Relaxed structures from a DFT study of P on Zn's site in Zn2SnO4 (P4122)

They can include metastable forms and reference structures, such as a clean host or a free molecule. Learned potentials proposed many of the starting structures, and made any amorphous part.

A periodic cell (O64PSn16Zn31, charge +2, net moment 1 μB), relaxed in HSE06:
112
Lattice="6.133 6.133 -8.6148 6.133 -6.133 -8.6148 -6.133 6.133 -8.6148" pbc="T T T"
Zn 4.673 6.061 -23.708
O 6.049 4.575 -23.619
O 4.538 3.199 -21.625
O 4.576 6.049 -21.607
O 7.696 3.302 -21.466
Zn 6.06 4.672 -21.519
Zn 4.565 7.67 -20.46
O 2.932 4.547 -19.473
Sn 7.582 3.066 -19.391
O 6.206 4.567 -19.448
O 2.92 1.584 -19.277
O 6.209 1.572 -19.328
O 9.076 1.605 -19.294
O 2.929 7.719 -19.291
Zn 4.551 4.591 -18.299
O 1.514 0.083 -17.261
O 7.705 0.075 -17.286
O 1.536 2.91 -17.32
O 7.738 2.944 -17.319
O 1.575 6.201 -17.283
O 1.585 9.063 -17.32
O 10.7 0.072 -17.165
Sn 2.998 1.43 -17.236
Zn 6.114 1.387 -17.243
Sn 9.198 1.449 -17.222
O 4.567 6.202 -17.171
Zn 0.008 7.514 -17.229
Sn 3.067 7.572 -17.233
O 4.511 0.091 -17.116
O 4.462 2.893 -17.055
Zn 1.551 4.584 -16.167
Zn 1.536 10.699 -16.153
O 3.205 7.722 -15.167
Zn 4.852 -0.061 -15.091
O 6.026 1.575 -15.122
O 9.435 1.562 -15.148
Zn -1.393 6.14 -15.078
Zn 4.779 6.161 -15.088
O -0.068 7.702 -15.12
Sn -1.44 9.187 -15.074
O 3.209 -1.561 -14.995
O 9.333 -1.595 -14.986
O 2.788 1.642 -14.976
Sn -1.418 3.091 -15.04
Sn 4.743 3.123 -15.048
O 3.203 4.532 -14.978
O -0.043 4.551 -14.979
O 6.089 4.588 -15.012
O 0.238 1.622 -14.798
P 1.567 1.564 -13.998
Zn 7.701 1.559 -13.973
Zn 1.559 7.698 -14.025
O 1.624 0.239 -13.19
O 4.537 -2.907 -13.022
Sn 3.092 -1.419 -12.957
O 4.552 -0.044 -13.017
O 1.645 2.787 -13.019
O -1.56 3.209 -13
O 4.534 3.203 -13.018
Sn 3.123 4.74 -12.95
O -1.601 6.091 -12.972
O 4.586 6.089 -12.987
Zn 6.141 -1.394 -12.919
Sn 9.186 -1.44 -12.923
O 7.701 -0.068 -12.877
Sn -3.069 4.692 -12.915
Zn 6.16 4.78 -12.91
Zn -0.062 4.85 -12.906
O 1.575 6.023 -12.878
O 7.717 -2.922 -12.832
O 7.721 3.205 -12.832
Zn 4.585 1.551 -11.83
Zn -1.575 7.702 -11.834
O 2.887 -1.503 -10.908
O 0.092 4.511 -10.881
O 2.893 4.46 -10.945
O -3.203 4.559 -10.854
O 6.215 -4.559 -10.78
Sn 7.576 -3.054 -10.781
O 6.195 -1.571 -10.829
Zn 7.514 0.008 -10.768
Sn 1.43 2.998 -10.76
Sn 7.572 3.067 -10.764
O 6.202 4.568 -10.827
Zn 1.388 6.114 -10.756
O 0.084 1.514 -10.736
O 2.91 1.537 -10.677
O 6.201 1.575 -10.714
Zn 1.369 -0.047 -10.604
Zn 4.597 -1.537 -9.69
Zn -1.565 4.57 -9.691
Zn 4.592 4.552 -9.698
Zn 6.085 -4.765 -8.781
O 1.584 2.922 -8.719
O 1.574 0.082 -8.605
O 4.562 0.062 -8.553
Zn -0.002 1.401 -8.583
Sn 3.078 1.443 -8.602
O 4.63 -3.246 -8.477
O -1.574 2.931 -8.529
O 4.547 2.932 -8.524
Zn 1.585 -1.55 -7.509
Zn 1.57 4.56 -7.549
O 3.211 1.585 -6.551
O -0.066 1.586 -6.505
Sn -1.442 3.064 -6.468
O 3.227 -1.596 -6.361
O -0.043 4.531 -6.411
Zn 1.563 1.563 -5.384
O 1.586 -0.065 -4.263
Zn -1.55 1.584 -3.259
Zn 1.402 -0.002 -2.185

A periodic cell (O64PSn16Zn31, charge +1), relaxed in HSE06:
112
Lattice="6.133 6.133 -8.6148 6.133 -6.133 -8.6148 -6.133 6.133 -8.6148" pbc="T T T"
Zn 4.672 6.09 -23.662
O 6.037 4.576 -23.62
O 4.53 3.204 -21.625
O 7.709 3.298 -21.485
Zn 6.057 4.723 -21.514
O 4.507 6.036 -21.543
Zn 4.55 7.678 -20.443
O 2.915 4.55 -19.463
O 6.233 4.574 -19.466
O 6.28 1.573 -19.409
Sn 7.617 3.083 -19.419
O 2.935 1.587 -19.305
O 9.115 1.61 -19.312
O 2.902 7.72 -19.275
Zn 4.585 4.603 -18.326
O 7.811 2.966 -17.366
O 1.579 0.103 -17.265
Sn 3.148 1.42 -17.262
Zn 6.179 1.383 -17.3
O 1.589 2.884 -17.302
O 1.561 6.194 -17.259
O 1.565 9.066 -17.31
O 10.74 0.082 -17.157
Sn 9.239 1.455 -17.241
O 4.642 2.961 -17.233
O 4.546 6.209 -17.17
Zn -0.003 7.51 -17.22
Sn 3.05 7.572 -17.22
Zn 1.561 4.545 -16.151
O 3.61 1.489 -15.328
O 6.262 1.619 -15.213
O 9.405 1.563 -15.167
O 3.194 7.722 -15.16
Zn 4.906 0.028 -15.149
Sn 4.816 3.058 -15.149
Zn -1.394 6.135 -15.071
Zn 4.756 6.143 -15.09
O -0.081 7.705 -15.109
Sn -1.449 9.197 -15.068
O 3.179 -1.567 -14.995
O 9.319 -1.586 -14.977
Sn -1.461 3.081 -15.007
O -0.067 4.53 -14.983
O 3.219 4.487 -15.005
O 6.091 4.599 -15.029
O -0.108 1.548 -14.563
Zn 7.74 1.556 -13.968
Zn 1.557 7.69 -14.013
P 1.413 1.544 -13.949
O 4.562 3.19 -13.054
O 4.525 -2.889 -13.029
Sn 3.059 -1.367 -12.972
O 4.554 -0.048 -12.972
O 1.454 0.191 -12.972
O -1.636 3.237 -12.959
Sn 3.116 4.665 -12.985
O -1.603 6.084 -12.973
O 4.561 6.064 -12.996
Sn 9.158 -1.454 -12.909
Zn 6.111 -1.384 -12.904
O 7.682 -0.073 -12.857
O 1.46 2.842 -12.875
Zn -0.06 4.807 -12.904
Zn 6.135 4.754 -12.92
O 1.59 5.984 -12.916
O 7.695 -2.929 -12.821
O 7.703 3.209 -12.818
Zn 4.571 1.57 -11.849
Zn -1.545 7.7 -11.835
O 2.911 4.456 -10.959
O 2.912 -1.501 -10.915
O 0.102 4.529 -10.883
O 6.217 -4.558 -10.765
Sn 7.587 -3.064 -10.754
O 6.2 -1.584 -10.8
Zn 7.502 0.003 -10.756
Sn 1.409 3.006 -10.758
Sn 7.553 3.07 -10.757
O -3.231 4.558 -10.849
O 6.19 4.572 -10.816
Zn 1.427 6.111 -10.797
Zn 1.357 -0.013 -10.658
O 0.032 1.539 -10.67
O 2.909 1.553 -10.662
O 6.184 1.577 -10.703
Zn 4.59 -1.543 -9.686
Zn -1.547 4.544 -9.741
Zn 4.576 4.567 -9.698
Zn 6.15 -4.76 -8.738
O 1.582 2.936 -8.71
O -1.481 6.183 -8.718
O 1.645 6.194 -8.724
O 1.568 0.085 -8.624
Zn -0.02 1.397 -8.575
Sn 3.066 1.447 -8.599
O 4.658 -3.244 -8.459
O 4.548 0.063 -8.546
O -1.599 2.932 -8.525
O 4.536 2.939 -8.517
Zn 1.556 4.588 -7.554
Zn 1.574 -1.556 -7.534
Zn -4.6 4.599 -7.542
O -0.089 1.601 -6.5
O 3.198 1.591 -6.547
Sn -1.463 3.089 -6.47
O 3.203 -1.586 -6.354
O -0.066 4.565 -6.42
Zn 1.54 1.567 -5.383
Sn 3.033 -1.42 -4.288
O 1.555 -0.057 -4.257
Zn -1.531 1.578 -3.287
Zn 1.403 -0.002 -2.155

A periodic cell (O64PSn16Zn31, charge +3), relaxed in DD-RSH-CAM:
112
Lattice="6.133 6.133 -8.6148 6.133 -6.133 -8.6148 -6.133 6.133 -8.6148" pbc="T T T"
Zn 4.655 6.048 -23.703
O 6.029 4.562 -23.625
O 4.528 3.196 -21.636
O 4.563 6.029 -21.602
O 7.701 3.315 -21.455
Zn 6.048 4.655 -21.524
Zn 4.572 7.662 -20.459
O 2.931 4.538 -19.485
Sn 7.591 3.07 -19.39
O 6.223 4.562 -19.446
O 2.922 1.596 -19.266
O 6.23 1.581 -19.329
O 9.078 1.621 -19.281
O 2.929 7.727 -19.279
Zn 4.553 4.612 -18.306
O 1.524 0.099 -17.266
O 7.715 0.096 -17.283
O 1.548 2.912 -17.336
O 7.755 2.945 -17.33
O 1.583 6.217 -17.278
O 1.594 9.063 -17.332
O 10.697 0.09 -17.166
Sn 2.994 1.438 -17.237
Zn 6.114 1.393 -17.238
Sn 9.205 1.456 -17.222
O 4.559 6.222 -17.172
Zn 0.01 7.525 -17.231
Sn 3.065 7.581 -17.233
O 4.498 0.112 -17.112
O 4.443 2.887 -17.034
Zn 1.547 4.588 -16.166
Zn 1.53 10.707 -16.154
O 9.449 1.568 -15.158
O 3.203 7.731 -15.176
Zn 4.837 -0.066 -15.086
O 5.997 1.581 -15.114
Sn 4.736 3.127 -15.052
Zn -1.408 6.141 -15.079
Zn 4.77 6.167 -15.088
O -0.087 7.708 -15.118
Sn -1.451 9.184 -15.074
O 3.209 -1.572 -14.982
O 2.779 1.652 -14.984
Sn -1.427 3.095 -15.037
O -0.064 4.544 -14.988
O 3.209 4.524 -14.961
O 6.071 4.583 -15.015
O 0.238 1.634 -14.781
P 1.57 1.568 -14.002
Zn 7.69 1.551 -13.962
Zn 1.552 7.689 -14.033
O 1.632 0.243 -13.21
O 4.526 -2.907 -13.034
Sn 3.093 -1.425 -12.96
O 4.545 -0.064 -13.009
O 1.651 2.774 -13.015
O -1.573 3.208 -13.014
O 4.525 3.208 -13.036
O -1.607 6.069 -12.97
O 4.581 6.07 -12.983
Sn 9.185 -1.45 -12.924
Zn 6.141 -1.407 -12.918
O 7.708 -0.087 -12.879
Sn 3.125 4.734 -12.947
Zn -0.066 4.835 -12.911
Zn 6.166 4.771 -12.909
O 1.58 5.995 -12.884
O 7.725 -2.921 -12.821
O 7.73 3.203 -12.821
Zn 4.589 1.546 -11.832
Zn -1.57 7.693 -11.837
O 2.886 4.442 -10.965
O 2.88 -1.504 -10.925
O -3.201 4.547 -10.866
O 0.112 4.498 -10.884
O 6.234 -4.552 -10.781
Sn 7.584 -3.054 -10.784
O 6.213 -1.578 -10.825
Zn 7.526 0.009 -10.766
Sn 1.439 2.995 -10.759
Sn 7.582 3.065 -10.764
O 6.222 4.558 -10.825
Zn 1.395 6.113 -10.758
O 0.1 1.524 -10.734
O 2.911 1.549 -10.663
O 6.218 1.583 -10.719
Zn 1.377 -0.043 -10.595
Zn 4.611 -1.522 -9.69
Zn -1.566 4.569 -9.691
Zn 4.612 4.554 -9.69
Zn 6.09 -4.756 -8.789
O 1.596 2.922 -8.73
O 1.58 0.101 -8.603
O 4.556 0.08 -8.557
Zn -0.004 1.415 -8.58
Sn 3.079 1.449 -8.6
O 4.63 -3.252 -8.457
O -1.586 2.932 -8.517
O 4.538 2.932 -8.513
Zn 1.581 -1.538 -7.508
Zn 1.562 4.563 -7.546
O 3.212 1.592 -6.562
O -0.083 1.595 -6.504
Sn -1.45 3.061 -6.469
O -0.064 4.524 -6.413
O 3.198 4.527 -6.361
O 3.225 -1.606 -6.348
Zn 1.557 1.556 -5.383
Sn 3.061 -1.448 -4.299
O 1.594 -0.083 -4.264
Zn -1.538 1.58 -3.262
Zn 1.416 -0.003 -2.189

A periodic cell (O64PSn16Zn31, charge +1), relaxed in DD-RSH-CAM:
112
Lattice="6.133 6.133 -8.6148 6.133 -6.133 -8.6148 -6.133 6.133 -8.6148" pbc="T T T"
Zn 4.666 6.091 -23.655
O 6.022 4.571 -23.621
O 4.523 3.202 -21.638
O 7.722 3.297 -21.469
Zn 6.057 4.708 -21.508
O 4.503 6.013 -21.539
Zn 4.559 7.669 -20.444
O 2.914 4.543 -19.477
O 6.251 4.564 -19.459
O 6.301 1.579 -19.408
Sn 7.627 3.083 -19.414
O 2.94 1.598 -19.302
O 9.123 1.623 -19.302
O 2.903 7.727 -19.267
Zn 4.59 4.61 -18.324
O 7.824 2.963 -17.373
O 1.585 0.12 -17.279
O 7.784 0.081 -17.339
Sn 3.144 1.432 -17.269
Zn 6.18 1.398 -17.297
O 1.597 2.886 -17.323
O 1.565 6.214 -17.258
O 1.571 9.066 -17.323
O 10.738 0.098 -17.16
Sn 9.243 1.459 -17.242
O 4.633 2.966 -17.226
O 4.538 6.231 -17.17
Zn -0.003 7.525 -17.221
Sn 3.047 7.583 -17.222
Zn 1.559 4.549 -16.155
O 3.595 1.498 -15.347
O 6.239 1.627 -15.206
O 9.411 1.568 -15.176
O 3.193 7.734 -15.172
Zn 4.879 0.036 -15.144
Sn 4.794 3.059 -15.15
Zn -1.403 6.132 -15.071
Zn 4.749 6.146 -15.094
O -0.098 7.711 -15.108
Sn -1.457 9.197 -15.067
O 3.172 -1.573 -14.981
O 9.321 -1.592 -14.968
Sn -1.468 3.078 -15
O -0.081 4.517 -14.987
O 3.218 4.489 -14.995
O 6.071 4.589 -15.036
O -0.121 1.547 -14.509
Zn 7.732 1.551 -13.97
Zn 1.552 7.682 -14.02
P 1.387 1.526 -13.911
O 4.554 3.195 -13.066
O 4.522 -2.887 -13.042
Sn 3.062 -1.383 -12.969
O 4.542 -0.064 -12.971
O 1.44 0.177 -12.95
O -1.646 3.237 -12.969
Sn 3.127 4.668 -12.984
O -1.601 6.062 -12.973
O 4.565 6.051 -12.998
Sn 9.158 -1.463 -12.913
Zn 6.109 -1.393 -12.907
O 7.686 -0.092 -12.861
O 1.438 2.815 -12.856
Zn 6.141 4.737 -12.926
Zn -0.057 4.782 -12.903
O 1.597 5.962 -12.917
O 7.702 -2.927 -12.813
O 7.711 3.212 -12.808
Zn 4.575 1.567 -11.852
Zn -1.534 7.692 -11.84
O 2.91 4.444 -10.975
O 2.914 -1.511 -10.925
O 0.119 4.522 -10.879
O -3.231 4.55 -10.863
O 6.237 -4.552 -10.774
Sn 7.598 -3.063 -10.76
O 6.217 -1.59 -10.802
Zn 7.515 0.005 -10.758
Sn 1.418 3.003 -10.755
Sn 7.563 3.069 -10.759
O 6.208 4.564 -10.818
Zn 1.434 6.108 -10.797
Zn 1.366 -0.01 -10.659
O 0.044 1.545 -10.659
O 6.201 1.584 -10.706
O 2.91 1.562 -10.649
Zn 4.604 -1.531 -9.682
Zn -1.543 4.554 -9.74
Zn 4.591 4.567 -9.694
Zn 6.149 -4.751 -8.764
O 1.592 2.939 -8.718
O -1.488 6.206 -8.728
O 1.574 0.103 -8.622
Zn -0.022 1.411 -8.576
Sn 3.064 1.456 -8.598
O 4.544 0.082 -8.545
O -1.615 2.936 -8.512
O 4.529 2.938 -8.504
O 4.656 -3.251 -8.44
Zn 1.55 4.597 -7.554
Zn 1.57 -1.549 -7.534
Zn -4.604 4.612 -7.546
O 3.198 1.6 -6.558
O -0.107 1.612 -6.502
Sn -1.474 3.094 -6.473
O -0.09 4.568 -6.428
O 3.204 -1.596 -6.346
Zn 1.534 1.561 -5.384
Sn 3.038 -1.43 -4.291
O 1.564 -0.076 -4.264
Zn -1.525 1.574 -3.289
Zn 1.42 -0.003 -2.164

A periodic cell (O64PSn16Zn31, charge +2, net moment 1 μB), relaxed in DD-RSH-CAM:
112
Lattice="6.133 6.133 -8.6148 6.133 -6.133 -8.6148 -6.133 6.133 -8.6148" pbc="T T T"
Zn 4.661 6.058 -23.705
O 6.03 4.565 -23.621
O 4.531 3.2 -21.636
O 4.565 6.029 -21.605
O 7.703 3.307 -21.455
Zn 6.056 4.66 -21.522
Zn 4.574 7.663 -20.461
O 2.931 4.539 -19.485
Sn 7.589 3.068 -19.389
O 6.223 4.563 -19.447
O 2.921 1.591 -19.268
O 6.225 1.581 -19.328
O 9.077 1.615 -19.285
O 2.929 7.726 -19.28
Zn 4.554 4.603 -18.302
O 1.522 0.098 -17.266
O 7.715 0.092 -17.286
O 1.545 2.91 -17.333
O 7.748 2.945 -17.329
O 1.582 6.218 -17.281
O 1.593 9.062 -17.331
O 10.696 0.089 -17.165
Sn 2.996 1.439 -17.238
Zn 6.115 1.394 -17.24
Sn 9.201 1.456 -17.224
O 4.56 6.22 -17.171
Zn 0.008 7.525 -17.229
Sn 3.067 7.581 -17.232
O 4.501 0.109 -17.114
O 4.449 2.891 -17.038
Zn 1.544 4.589 -16.166
Zn 1.529 10.707 -16.152
O 9.44 1.57 -15.159
O 3.205 7.729 -15.177
Zn 4.838 -0.063 -15.088
O 6.003 1.581 -15.117
Zn -1.405 6.142 -15.078
Zn 4.769 6.162 -15.088
O -0.086 7.707 -15.119
Sn -1.45 9.185 -15.074
O 3.209 -1.571 -14.983
O 9.334 -1.601 -14.976
O 2.772 1.646 -14.976
Sn -1.428 3.093 -15.04
Sn 4.736 3.128 -15.046
O -0.064 4.546 -14.985
O 3.205 4.528 -14.969
O 6.074 4.584 -15.014
O 0.24 1.629 -14.786
P 1.564 1.561 -13.997
Zn 7.693 1.552 -13.968
Zn 1.552 7.691 -14.03
O 1.632 0.241 -13.202
O 4.531 -2.908 -13.032
Sn 3.094 -1.429 -12.957
O 4.547 -0.066 -13.011
O 1.649 2.771 -13.018
O -1.57 3.21 -13.013
O 4.53 3.205 -13.028
Sn 3.128 4.733 -12.952
O -1.607 6.073 -12.971
O 4.582 6.074 -12.985
Sn 9.185 -1.45 -12.923
Zn 6.143 -1.406 -12.92
O 7.708 -0.086 -12.877
Sn -3.069 4.683 -12.916
Zn -0.064 4.837 -12.909
Zn 6.162 4.77 -12.91
O 1.582 6.001 -12.882
O 7.723 -2.923 -12.822
O 7.729 3.206 -12.821
Zn 4.59 1.544 -11.831
Zn -1.569 7.696 -11.836
O 2.89 4.448 -10.962
O 2.884 -1.508 -10.92
O 0.11 4.502 -10.883
O -3.203 4.551 -10.866
O 6.231 -4.553 -10.779
Sn 7.586 -3.056 -10.781
O 6.214 -1.579 -10.828
Zn 7.525 0.008 -10.768
Sn 1.438 2.996 -10.759
Sn 7.58 3.067 -10.766
O 6.22 4.56 -10.827
Zn 1.395 6.115 -10.759
O 0.099 1.522 -10.731
O 2.911 1.546 -10.663
O 6.218 1.581 -10.716
Zn 1.379 -0.044 -10.601
Zn 4.609 -1.526 -9.69
Zn -1.562 4.572 -9.691
Zn 4.604 4.555 -9.694
Zn 6.088 -4.754 -8.784
O 1.591 2.922 -8.728
O 1.581 0.098 -8.606
O 4.554 0.081 -8.554
Zn -0.003 1.411 -8.581
Sn 3.077 1.454 -8.602
O 4.625 -3.248 -8.465
O -1.582 2.931 -8.517
O 4.539 2.932 -8.513
Zn 1.58 -1.541 -7.51
Zn 1.564 4.565 -7.546
O 3.21 1.591 -6.561
O -0.083 1.593 -6.505
Sn -1.45 3.064 -6.467
O 3.226 -1.602 -6.351
O -0.061 4.526 -6.412
Zn 1.556 1.556 -5.384
O 1.593 -0.083 -4.263
Zn -1.541 1.579 -3.259
Zn 1.411 -0.003 -2.187
